Relaxed point defects in Dy3GaO6 (Cmc21)

Each is one defect in a periodic cell, named by the atoms that it adds and removes. Nearby atoms may have rearranged, and its site needn't be the most stable one. Unless it was free, the lattice is the bulk crystal's, which may come from another functional.

F in place of one O atom (Dy24FGa8O47, charge +1), loosely relaxed in HSE06:
80
Lattice="-8.8279 0 5.3995 -8.8279 0 -5.3995 0 -11.0648 0" pbc="T T T"
Ga -8.831 -3.411 -4.977
O -8.832 -5.118 -4.203
O -8.813 -7.929 -4.123
O -10.218 -2.614 -4.021
O -7.435 -2.63 -4.025
O -10.227 -10.897 -3.924
O -7.399 -10.917 -3.941
Dy -8.815 -1.126 -2.709
Dy -6.015 -10.003 -2.54
Dy -11.539 -9.936 -2.465
Dy -7.105 -4.37 -2.464
Dy -10.545 -4.346 -2.464
Ga -8.958 -7.594 -2.367
Ga -4.41 -2.157 -2.296
Ga -13.242 -2.143 -2.299
O -8.779 -6.005 -1.494
O -13.237 -0.446 -1.522
O -4.42 -0.444 -1.546
O -13.222 -8.691 -1.417
O -4.435 -8.698 -1.416
F -7.41 -8.411 -1.412
O -8.82 -3.167 -1.409
O -10.148 -8.497 -1.328
O -14.626 -2.932 -1.33
O -11.857 -2.934 -1.332
O -5.809 -2.92 -1.331
O -3.019 -2.925 -1.327
O -14.639 -5.722 -1.229
O -11.792 -5.737 -1.234
O -5.829 -5.733 -1.217
O -3 -5.711 -1.235
O -10.246 -0.204 -1.218
O -7.402 -0.088 -1.232
Dy -8.882 -9.985 0.043
Dy -13.227 -4.423 -0.014
Dy -4.403 -4.399 -0.014
Dy -15.926 -6.71 0.232
Dy -1.709 -6.691 0.212
Dy -14.955 -1.206 0.216
Dy -11.542 -1.199 0.243
Dy -6.124 -1.162 0.237
Dy -2.696 -1.175 0.246
Dy -10.528 -6.699 0.268
Dy -7.108 -6.608 0.311
Ga -13.231 -8.931 0.4
Ga -4.402 -8.923 0.41
Ga -8.818 -3.397 0.413
O -13.249 -10.636 1.183
O -4.401 -10.625 1.177
O -8.809 -5.105 1.183
O -5.81 -8.132 1.343
O -8.8 -7.93 1.272
O -13.243 -2.401 1.285
O -4.415 -2.375 1.28
O -14.626 -8.168 1.382
O -11.833 -8.163 1.364
O -3.003 -8.147 1.375
O -10.218 -2.629 1.371
O -7.431 -2.612 1.374
O -10.248 -10.91 1.476
O -7.42 -10.897 1.473
O -14.645 -5.371 1.472
O -11.814 -5.367 1.471
O -2.993 -5.355 1.464
O -5.821 -5.328 1.486
Dy -13.234 -6.668 2.689
Dy -4.396 -6.662 2.687
Dy -8.821 -1.15 2.7
Dy -6.12 -9.907 2.937
Dy -10.533 -4.364 2.943
Dy -11.512 -9.901 2.952
Dy -7.113 -4.356 2.968
Ga -8.809 -7.682 3.104
O -8.816 -5.981 3.879
O -8.827 -3.162 4.003
O -10.209 -8.459 4.06
O -7.423 -8.466 4.069
O -10.237 -0.186 4.173
O -7.407 -0.191 4.161
Dy -8.817 -9.96 5.378

F in place of one O atom (Dy24FGa8O47, atomic moments summing to 0.8 μB), loosely relaxed in HSE06:
80
Lattice="-8.8279 0 5.3995 -8.8279 0 -5.3995 0 -11.0648 0" pbc="T T T"
Ga -8.805 -3.403 -4.986
O -8.734 -7.99 -4.157
O -8.787 -5.105 -4.209
O -10.209 -2.63 -4.036
O -7.418 -2.625 -4.024
O -10.23 -10.911 -3.93
O -7.392 -10.922 -3.945
Dy -8.812 -1.144 -2.714
Dy -11.522 -9.93 -2.459
Dy -6.076 -9.942 -2.517
Ga -9.397 -7.323 -2.535
Dy -10.539 -4.401 -2.484
Dy -7.111 -4.398 -2.45
Ga -13.235 -2.156 -2.299
Ga -4.419 -2.151 -2.3
O -13.223 -0.455 -1.523
O -4.426 -0.442 -1.543
O -13.216 -8.7 -1.416
O -4.423 -8.703 -1.421
O -8.7 -5.981 -1.402
O -8.828 -3.163 -1.411
O -10.157 -8.498 -1.293
O -14.626 -2.936 -1.333
O -11.849 -2.948 -1.339
O -5.817 -2.922 -1.339
O -3.026 -2.922 -1.335
F -7.333 -8.492 -1.221
O -14.638 -5.729 -1.233
O -11.808 -5.736 -1.209
O -5.804 -5.738 -1.224
O -2.988 -5.709 -1.227
O -10.238 -0.207 -1.231
O -7.409 -0.132 -1.245
Dy -8.857 -9.948 -0.006
Dy -13.23 -4.427 -0.014
Dy -4.418 -4.401 -0.023
Dy -14.941 -1.194 0.221
Dy -11.527 -1.195 0.235
Dy -6.124 -1.163 0.229
Dy -2.694 -1.184 0.239
Dy -15.928 -6.73 0.255
Dy -10.509 -6.696 0.282
Dy -7.119 -6.66 0.263
Dy -1.704 -6.695 0.254
Ga -13.208 -8.931 0.403
Ga -4.411 -8.94 0.403
Ga -8.821 -3.405 0.409
O -13.238 -10.633 1.182
O -4.41 -10.642 1.173
O -8.825 -5.091 1.224
O -8.803 -7.923 1.297
O -13.233 -2.395 1.281
O -4.417 -2.374 1.278
O -14.595 -8.161 1.382
O -11.82 -8.157 1.375
O -3.009 -8.174 1.359
O -5.789 -8.141 1.366
O -3.05 -5.313 1.449
O -10.213 -2.619 1.371
O -7.431 -2.613 1.365
O -10.238 -10.896 1.461
O -7.41 -10.889 1.462
O -14.634 -5.372 1.477
O -11.81 -5.358 1.48
O -5.841 -5.345 1.471
Dy -13.219 -6.667 2.692
Dy -4.394 -6.66 2.677
Dy -8.816 -1.136 2.682
Dy -11.516 -9.907 2.945
Dy -6.112 -9.906 2.931
Dy -10.526 -4.365 2.952
Dy -7.117 -4.378 2.957
Ga -8.811 -7.68 3.121
O -8.818 -5.98 3.897
O -8.819 -3.152 3.994
O -10.213 -8.464 4.065
O -7.413 -8.47 4.059
O -10.239 -0.194 4.163
O -7.398 -0.193 4.156
Dy -8.811 -9.95 5.388

F in place of one O atom (Dy24FGa8O47, charge -1), loosely relaxed in HSE06:
80
Lattice="-8.8279 0 5.3995 -8.8279 0 -5.3995 0 -11.0648 0" pbc="T T T"
Ga -8.831 -3.389 -4.995
O -8.919 -7.895 -4.286
O -8.818 -5.081 -4.223
O -10.236 -2.61 -4.054
O -10.263 -10.882 -3.957
O -7.423 -10.878 -3.951
O -7.441 -2.609 -4.034
Dy -8.847 -1.128 -2.738
Dy -11.496 -9.833 -2.48
Dy -6.183 -9.837 -2.471
Dy -10.513 -4.396 -2.47
Dy -7.143 -4.419 -2.452
Ga -8.561 -7.805 -2.353
Ga -13.249 -2.139 -2.299
Ga -4.432 -2.145 -2.295
O -8.847 -5.965 -1.514
O -4.434 -0.452 -1.509
O -13.261 -0.446 -1.514
O -13.208 -8.694 -1.411
O -4.381 -8.653 -1.437
O -8.829 -3.142 -1.424
O -11.853 -2.929 -1.35
O -10.16 -8.463 -1.337
O -3.012 -5.689 -1.262
O -5.814 -2.951 -1.339
O -14.637 -2.925 -1.332
O -3.023 -2.919 -1.349
O -10.271 -0.189 -1.252
O -7.468 -0.212 -1.271
O -5.823 -5.755 -1.219
O -14.667 -5.707 -1.229
O -11.822 -5.696 -1.236
F -6.733 -8.981 -0.418
Dy -8.861 -9.966 -0.006
Dy -13.24 -4.411 -0.016
Dy -4.412 -4.395 -0.031
Dy -15.971 -6.722 0.243
Dy -10.482 -6.715 0.157
Dy -1.739 -6.73 0.221
Dy -14.956 -1.16 0.241
Dy -11.546 -1.182 0.215
Dy -2.728 -1.157 0.227
Dy -6.142 -1.135 0.218
Dy -7.084 -6.694 0.3
Ga -13.212 -8.941 0.399
Ga -4.524 -8.895 0.401
Ga -8.816 -3.401 0.394
O -13.256 -10.634 1.191
O -4.48 -10.6 1.167
O -8.788 -5.096 1.18
O -11.822 -8.155 1.345
O -14.61 -8.147 1.329
O -3.062 -8.142 1.328
O -8.807 -7.919 1.263
O -10.222 -2.626 1.344
O -13.245 -2.388 1.283
O -4.429 -2.361 1.277
O -11.804 -5.366 1.439
O -7.437 -2.604 1.361
O -10.255 -10.906 1.451
O -7.436 -10.911 1.488
O -14.65 -5.358 1.472
O -5.827 -5.31 1.463
O -3.003 -5.342 1.452
O -5.752 -8.039 1.556
Dy -13.217 -6.665 2.657
Dy -4.405 -6.639 2.693
Dy -8.834 -1.137 2.684
Dy -11.564 -9.904 2.928
Dy -6.109 -9.904 2.938
Dy -10.532 -4.378 2.916
Dy -7.129 -4.362 2.945
Ga -8.825 -7.672 3.088
O -8.83 -5.963 3.843
O -10.235 -8.461 3.996
O -8.833 -3.15 3.982
O -7.438 -8.464 4.05
O -10.263 -0.182 4.15
O -7.421 -0.189 4.165
Dy -8.846 -9.917 5.363
